Relaxed point defects in Ni5B2 (C2/c)

Each is one defect in a periodic cell, named by the atoms that it adds and removes. Nearby atoms may have rearranged, and its site needn't be the most stable one. Unless it was free, the lattice is the bulk crystal's, which may come from another functional.

One interstitial Co atom (B24CoNi60, net moment 3.3 μB), relaxed in r2SCAN with the lattice free:
85
Lattice="4.9505 6.7942 5.0856 -4.8992 6.7627 -5.0944 -1.3604 -0.0119 10.1804" pbc="T T T"
B -4.054 7.597 -2.083
Ni -2.177 4.033 -1.61
Ni -2.296 8.296 -1.19
Ni -3.061 6.152 -0.958
B -1.232 9.998 -0.504
B -1.183 5.294 -0.383
Ni -1.172 2.763 0.354
B -4.435 5.777 0.411
Ni -0.962 7.123 0.399
Ni -1.01 11.799 0.383
Ni -2.559 9.439 0.902
Ni -2.543 4.82 0.99
Ni -0.171 9.405 1.195
Ni -0.145 0.357 1.268
Ni -0.093 4.812 1.265
Ni -3.288 7.128 1.462
Ni 0.645 2.632 2.134
B -1.501 3.546 2.146
B -1.456 8.059 2.058
Ni 0.805 7.335 2.171
Ni 0.841 11.764 2.154
Ni -1.499 1.706 2.88
B 0.859 5.501 2.931
Ni -1.354 6.251 2.907
B -4.618 7.676 2.909
B 0.851 9.906 2.919
Ni -1.331 10.824 2.861
Ni -2.874 8.77 3.185
Ni -2.873 4.148 3.482
Ni 2.734 6.452 3.524
Ni -0.457 4.134 3.795
Ni -0.541 8.628 3.822
Ni -0.479 13.16 3.805
Ni 1.932 4.214 4.138
Ni -3.607 6.521 4.206
Ni 1.862 8.652 4.15
B -1.76 10.051 4.609
Ni 0.324 1.791 4.691
B -1.843 5.372 4.659
Ni 0.503 6.254 4.721
B 3.763 7.74 4.686
Ni 0.439 10.734 4.71
Ni -1.821 2.791 5.423
Ni -3.128 8.894 5.423
B 0.563 3.619 5.485
B -5.012 5.848 5.506
Ni -1.596 7.104 5.527
B 0.488 8.099 5.519
Ni -1.652 11.831 5.537
Ni 2.38 7.162 6.036
Ni -3.194 4.885 6.054
Ni -0.819 0.416 6.362
Ni -0.798 4.875 6.36
Ni -0.911 9.416 6.387
Ni 1.586 4.895 6.708
Ni 1.516 9.401 6.695
Ni -4.009 7.091 6.801
Ni 0.007 2.734 7.198
B -2.142 3.582 7.227
B 3.394 5.895 7.215
B -2.181 7.988 7.21
Ni 0.088 7.279 7.302
Ni 0.26 11.929 7.318
Co -3.296 9.717 7.393
Ni -2.191 1.738 7.973
B 0.165 10.053 8.034
B 0.211 5.426 8.06
Ni -2.065 6.194 8.071
Ni -1.799 11.118 8.164
Ni 2.034 6.438 8.587
Ni -1.234 8.722 8.872
Ni -1.075 13.264 8.932
Ni -1.107 4.099 8.953
Ni 1.202 8.698 9.178
Ni 1.304 4.197 9.291
Ni -0.383 1.823 9.71
B 3.095 7.747 9.748
Ni -0.186 6.27 9.809
Ni -0.138 10.791 9.87
B -0.162 8.124 10.537
B 0.043 3.522 10.67
Ni 1.718 7.232 11.075
Ni 0.916 5.043 11.736
Ni 0.876 9.43 11.728
B 2.723 6.053 12.321
